Relaxed structures from a DFT study of amorphous Ru80N20; melt-quenched

They can include metastable forms, forms that only their symmetry keeps from distorting, and reference structures, such as a clean host or a free molecule. Many lattices were held, and may come from another functional. Learned potentials proposed many of the starting structures, and made any amorphous part.

A cell of the glass (28 N and 112 Ru atoms), relaxed in PBEsol with its volume free:
140
Lattice="12.0246 0 0 0 12.0246 0 0 0 12.0246" pbc="T T T"
N 2.898 10.258 0.06
N 10.275 8.371 0.237
N 7.592 9.864 0.213
Ru 9.126 5.468 0.357
Ru 5.862 8.61 0.641
Ru 11.738 11.006 0.609
Ru 4.807 6.189 0.832
Ru 4.493 0.869 1.013
Ru 6.618 4.287 0.974
Ru 9.381 9.981 1.112
N 2.95 2.128 1.22
Ru 6.381 11.097 1.159
N 0.052 2.802 1.273
Ru 4.087 3.75 1.29
Ru 2.249 7.815 1.363
Ru 9.764 0.503 1.454
Ru 7.291 1.459 1.494
Ru 11.736 8.409 1.505
N 1.319 11.765 1.478
Ru 10.207 3.349 1.652
N 10.565 5.301 1.723
Ru 0.492 5.884 1.703
Ru 7.239 6.787 1.679
Ru 4.016 10.16 1.725
Ru 0.116 1.022 2.349
Ru 1.7 3.387 2.313
N 8.935 2.107 2.487
Ru 2.93 5.653 2.494
N 1.333 9.002 2.576
Ru 4.395 7.73 2.834
Ru 5.435 2.412 2.943
Ru 7.862 3.77 3.149
Ru 9.393 6.02 3.119
N 10.727 7.695 3.089
Ru 10.748 10.825 3.142
Ru 1.698 10.855 3.134
Ru 8.224 11.275 3.104
Ru 3.133 1.373 3.204
Ru 5.475 5.117 3.159
Ru 6.267 9.452 3.181
N 7.374 5.733 3.331
Ru 5.2 11.826 3.304
Ru 8.956 8.652 3.415
N 0.589 4.634 3.463
Ru 1.99 7.818 4.038
Ru 9.724 1.111 4.104
N 11.758 1.907 4.095
Ru 11.764 6.33 4.205
Ru 7.218 1.396 4.29
Ru 11.067 3.766 4.395
N 7.291 8.338 4.363
Ru 3.931 9.769 4.437
Ru 3.793 3.658 4.462
N 0.231 10.377 4.459
N 9.327 4.691 4.613
N 3.827 7.758 4.785
Ru 11.204 8.766 4.797
Ru 1.455 2.457 4.885
Ru 1.907 5.235 4.996
Ru 11.914 0.203 5.102
Ru 7.068 6.544 5.115
Ru 2.683 0.048 5.205
Ru 4.833 1.511 5.291
Ru 6.847 11.122 5.263
Ru 6.294 3.773 5.404
Ru 9.5 10.82 5.454
Ru 4.382 5.995 5.582
Ru 8.771 3.012 5.673
Ru 9.573 6.502 5.725
Ru 1.507 9.806 5.839
N 5.285 10.137 5.837
Ru 8.14 8.793 6.089
N 10.645 3.617 6.334
Ru 0.678 7.311 6.403
N 2.06 1.361 6.531
N 5.927 7.131 6.574
Ru 3.029 7.943 6.723
Ru 6.926 1.225 6.823
Ru 0.143 4.939 6.833
N 11.5 0.964 6.853
Ru 4.375 3.525 7.011
Ru 3.765 10.521 6.974
Ru 9.559 0.876 7.088
N 7.025 4.314 7.152
Ru 10.477 8.561 7.181
Ru 5.844 8.974 7.345
Ru 1.833 3.101 7.382
Ru 1.048 11.893 7.438
Ru 9.806 4.885 7.623
Ru 2.646 5.438 7.551
Ru 7.624 10.854 7.577
Ru 3.644 1.008 7.716
Ru 7.587 6.165 7.669
Ru 11.395 2.723 7.87
Ru 4.786 6.716 8.106
N 11.741 10.597 8.131
Ru 8.189 3.052 8.269
Ru 0.921 9.081 8.324
Ru 9.889 10.762 8.632
Ru 11.689 6.723 8.671
Ru 8.307 8.609 8.688
Ru 5.697 2.024 8.774
Ru 5.969 4.508 8.86
Ru 5.405 11.41 8.86
N 10.206 7.918 9.116
Ru 3.569 8.924 9.073
Ru 8.073 0.665 9.243
Ru 2.665 11.192 9.331
Ru 3.428 3.587 9.366
Ru 0.96 4.445 9.368
N 7.254 7.032 9.377
Ru 1.386 1.665 9.524
Ru 10.477 1.327 9.575
Ru 2.079 6.934 9.629
Ru 9.162 6.275 9.902
Ru 5.878 8.346 9.99
Ru 0.079 11.363 9.956
Ru 10.314 3.877 10.052
Ru 3.975 1.071 10.371
Ru 4.374 5.744 10.36
Ru 7.364 10.437 10.383
Ru 7.792 4.014 10.633
Ru 10.905 9.067 10.556
Ru 6.365 0.797 11.146
Ru 5.277 3.323 11.057
N 10.654 5.676 11.102
Ru 1.536 9.237 11.055
Ru 4.616 10.49 11.106
Ru 9.59 11.51 11.082
Ru 6.791 6.224 11.209
Ru 0.212 6.866 11.361
Ru 3.731 7.988 11.405
Ru 9.048 1.95 11.496
Ru 2.21 2.827 11.593
Ru 2.063 0.049 11.716
Ru 11.933 1.526 11.7
Ru 8.427 8.105 11.714
N 7.116 2.534 11.813
Ru 2.308 5.499 11.807
Ru 0.061 4.181 11.858

A cell of the glass (28 N and 112 Ru atoms), relaxed in PBEsol with its volume free:
140
Lattice="12.0403 0 0 0 12.0403 0 0 0 12.0403" pbc="T T T"
Ru 10.112 7.748 0.022
Ru 2.086 4.278 0.118
Ru 4.943 8.565 0.194
N 6.242 7.117 0.274
Ru 2.502 9.529 0.632
N 9.668 1.226 0.662
Ru 11.954 9.447 0.737
Ru 8.874 3.08 0.759
Ru 11.608 3.803 0.786
Ru 0.444 6.319 0.851
N 2.504 2.481 1.046
Ru 9.844 5.459 0.951
Ru 1.199 11.681 0.967
Ru 8.778 9.888 1.071
Ru 4.31 3.276 1.167
Ru 4.568 10.862 1.265
N 5.58 4.834 1.528
Ru 10.619 11.773 1.561
Ru 7.08 11.924 1.626
Ru 6.709 2.402 2.034
Ru 2.88 6.328 1.968
Ru 8.309 7.476 2.003
Ru 7.611 4.92 2.063
Ru 5.575 6.741 2.099
Ru 6.436 9.453 2.165
Ru 4.62 1.003 2.5
Ru 12.023 1.945 2.581
Ru 1.158 4.417 2.564
Ru 1.253 8.232 2.628
N 1.266 0.427 2.714
Ru 3.878 8.623 2.654
Ru 10.458 8.829 2.738
Ru 8.882 1.375 2.797
Ru 10.012 3.769 2.942
Ru 2.451 2.229 3.031
Ru 2.68 10.963 3.035
Ru 11.35 6.224 3.136
Ru 0.188 10.73 3.325
N 9.602 11.666 3.265
Ru 5.279 4.23 3.434
N 9.582 7.1 3.375
Ru 8.297 10.275 3.623
N 3.759 0.248 4.045
Ru 6.674 0.892 4.145
Ru 5.109 10.866 4.117
N 11.059 2.582 4.191
Ru 7.686 3.402 4.258
Ru 1.602 6.217 4.284
Ru 4.063 6.555 4.336
Ru 6.836 6.017 4.366
Ru 5.907 8.355 4.382
N 11.182 9.468 4.432
Ru 10.698 0.679 4.516
N 1.081 4.193 4.535
Ru 9.258 5.503 4.587
Ru 8.472 8.08 4.701
Ru 3.096 4.092 4.798
N 1.983 10.443 4.849
N 7.703 11.524 4.981
Ru 2.41 8.491 5.052
Ru 0.711 2.37 5.21
Ru 11.949 7.807 5.182
Ru 5.246 2.605 5.431
Ru 3.157 1.259 5.565
Ru 11.651 5.07 5.554
Ru 9.84 3.117 5.719
N 5.004 9.546 5.695
Ru 0.739 11.513 5.945
Ru 5.212 5.054 6.042
Ru 6.85 10.105 6.009
N 10.761 11.61 6.106
Ru 7.531 1.971 6.31
Ru 10.433 9.632 6.314
Ru 3.359 10.673 6.283
Ru 8.799 11.874 6.521
Ru 5.434 0.275 6.643
Ru 7.837 4.63 6.638
Ru 2.825 6.085 6.637
Ru 6.916 7.371 6.573
N 1.879 2.296 6.833
Ru 9.703 6.917 6.756
Ru 4.339 8.149 6.933
N 11.33 7.988 7.045
Ru 10.974 1.262 7.113
Ru 1.051 8.939 7.209
Ru 3.427 3.567 7.328
Ru 0.426 6.335 7.56
Ru 2.125 0.604 7.848
Ru 0.754 3.631 7.754
Ru 10.315 4.714 7.781
N 6.58 5.756 7.831
N 8.379 7.829 7.943
Ru 5.952 2.824 7.956
Ru 8.369 9.876 8.167
Ru 8.744 2.796 8.31
N 10.347 10.214 8.331
Ru 4.683 5.903 8.491
Ru 5.534 10.375 8.536
Ru 0.25 10.974 8.53
Ru 7.146 0.443 8.585
Ru 2.4 7.641 8.677
Ru 2.911 10.2 8.671
N 10.281 1.802 9
N 4.284 2.473 8.961
Ru 4.345 0.501 9.141
Ru 9.723 11.957 9.051
Ru 2.232 5.179 9.151
Ru 6.75 7.275 9.174
Ru 0.185 1.498 9.326
Ru 6.969 4.601 9.446
Ru 9.314 6.611 9.385
N 6.903 9.278 9.359
Ru 2.385 2.516 9.669
N 10.787 5.014 9.663
Ru 4.47 8.297 9.717
N 10.568 7.849 10.11
Ru 0.072 6.664 10.243
Ru 0.242 3.937 10.333
Ru 1.103 9.357 10.349
Ru 10.31 9.774 10.277
Ru 1.94 11.832 10.332
Ru 4.481 3.81 10.443
Ru 7.714 2.219 10.494
N 7.098 0.261 10.575
Ru 9.2 4.352 10.613
N 3.244 5.333 10.916
Ru 7.984 8.768 10.896
Ru 4.155 10.621 10.856
Ru 10.402 2.001 11.054
Ru 5.121 6.153 11.072
Ru 11.607 11.646 11.116
Ru 2.577 7.248 11.288
Ru 6.58 10.63 11.584
Ru 8.867 11.905 11.552
Ru 7.875 6.338 11.687
N 0.754 7.906 11.678
Ru 0.943 1.939 11.795
Ru 5.806 1.196 11.867
Ru 3.39 1.024 12.016
Ru 6.55 3.916 11.983

A cell of the glass (28 N and 112 Ru atoms), relaxed in PBEsol with its volume free:
140
Lattice="12.0573 0 0 0 12.0573 0 0 0 12.0573" pbc="T T T"
Ru 0.107 6.342 0.061
Ru 7.521 8.172 0.095
N 0.724 0.315 0.242
Ru 4.623 1.387 0.319
Ru 11.057 11.376 0.291
Ru 6.807 5.32 0.488
N 8.362 6.493 0.517
N 2.417 2.807 0.653
Ru 9.538 1.65 0.798
Ru 2.615 6.067 0.774
Ru 10.884 8.795 0.821
Ru 3.995 3.871 0.934
N 5.965 0.084 1.007
Ru 4.991 7.337 0.96
Ru 1.243 8.43 0.964
N 8.883 9.362 1.048
Ru 3.472 9.872 1.111
Ru 2.434 0.157 1.267
Ru 6.435 2.923 1.302
Ru 10.032 6.172 1.637
Ru 8.83 3.931 1.7
Ru 11.449 3.349 1.846
Ru 0.044 0.973 2.129
N 9.164 0.405 2.236
N 6.123 6.406 2.316
Ru 7.28 0.649 2.383
Ru 0.672 5.53 2.407
Ru 9.82 10.64 2.441
Ru 1.981 2.664 2.526
Ru 0.501 10.471 2.475
N 2.206 9.49 2.593
Ru 4.725 11.753 2.553
Ru 8.696 8.32 2.671
Ru 2.595 7.6 2.906
Ru 4.539 2.394 3.096
Ru 7.9 5.952 3.051
N 11.201 6.54 3.162
Ru 5.664 4.716 3.257
Ru 3.158 4.884 3.303
Ru 9.79 2.011 3.375
Ru 11.195 8.467 3.542
Ru 4.902 7.124 3.737
Ru 1.9 0.353 3.832
Ru 7.24 2.901 3.811
Ru 10.661 4.779 3.841
N 1.76 6.226 3.917
Ru 3.847 9.738 3.858
N 3.946 0.776 4.015
Ru 6.867 10.343 3.997
Ru 11.258 0.01 4.339
Ru 0.143 2.501 4.342
Ru 5.93 0.745 4.63
N 5.51 8.952 4.642
Ru 8.733 11.998 4.565
Ru 9.205 9.52 4.806
N 8.856 2.863 4.904
Ru 7.195 7.86 4.872
N 2.563 10.78 4.926
Ru 0.649 10.057 4.958
Ru 1.171 4.75 5.13
Ru 9.426 6.746 5.083
Ru 2.745 2.832 5.233
Ru 7.252 5.227 5.283
Ru 1.349 7.559 5.316
Ru 4.541 5.396 5.546
Ru 3.393 0.286 6.046
Ru 5.595 3.06 5.957
Ru 5.189 10.569 5.996
Ru 7.748 1.701 6.139
Ru 9.666 4.17 6.105
N 2.861 4.623 6.13
Ru 10.327 1.582 6.155
Ru 4.617 7.888 6.209
Ru 11.113 8.423 6.23
Ru 11.465 5.967 6.314
Ru 0.868 0.968 6.376
N 0.123 11.214 6.4
N 3.986 2.104 6.608
Ru 2.824 9.711 6.572
Ru 7.567 11.108 6.635
N 2.648 7.772 6.739
Ru 10.261 11.047 6.796
Ru 12.012 3.329 6.947
Ru 8.538 8.465 7.022
Ru 5.637 0.782 7.255
Ru 6.777 6.652 7.331
N 4.866 6.314 7.455
Ru 7.568 4.126 7.616
Ru 9.296 6.065 7.846
Ru 0.439 9.949 7.849
Ru 2.614 2.136 7.947
N 5.891 3.177 7.904
Ru 2.092 4.75 7.946
Ru 1.112 7.447 7.96
Ru 8.831 0.693 8.143
Ru 6.24 9.27 8.068
Ru 11.305 0.919 8.433
Ru 4.21 11.103 8.398
Ru 9.906 3.324 8.523
Ru 4.847 4.659 8.467
Ru 11.762 5.472 8.733
Ru 10.573 8.436 8.724
Ru 8.735 10.268 8.728
Ru 3.637 7.178 8.773
N 4.454 9.048 9.018
Ru 1.669 11.933 8.996
Ru 6.86 2.148 9.241
Ru 2.482 9.534 9.351
Ru 0.618 3.21 9.538
Ru 7.96 7.85 9.474
Ru 6.537 11.65 9.452
Ru 4.428 1.346 9.662
N 8.836 2.147 9.719
N 0.558 1.276 9.85
N 8.72 6.091 9.774
Ru 11.23 10.705 9.832
N 10.917 4.124 9.939
Ru 6.9 5.435 9.9
N 11.174 6.996 9.879
Ru 3.113 3.707 10.047
Ru 1.831 6.006 10.261
Ru 5.57 8.094 10.363
Ru 0.464 8.31 10.541
Ru 9.624 0.488 10.576
Ru 3.6 11.42 10.932
Ru 5.526 3.496 10.953
Ru 4.441 5.788 10.955
N 7.617 11.083 11.055
Ru 2.283 1.604 11.172
Ru 9.201 9.967 11.179
Ru 8.138 3.32 11.287
Ru 9.768 6.971 11.254
Ru 3.067 8.046 11.275
Ru 1.347 10.556 11.484
Ru 7.169 0.895 11.625
Ru 11.701 1.801 11.556
Ru 10.53 4.353 11.819
Ru 1.135 4.058 11.927
Ru 5.905 10.551 11.872
N 4.813 8.967 12.016
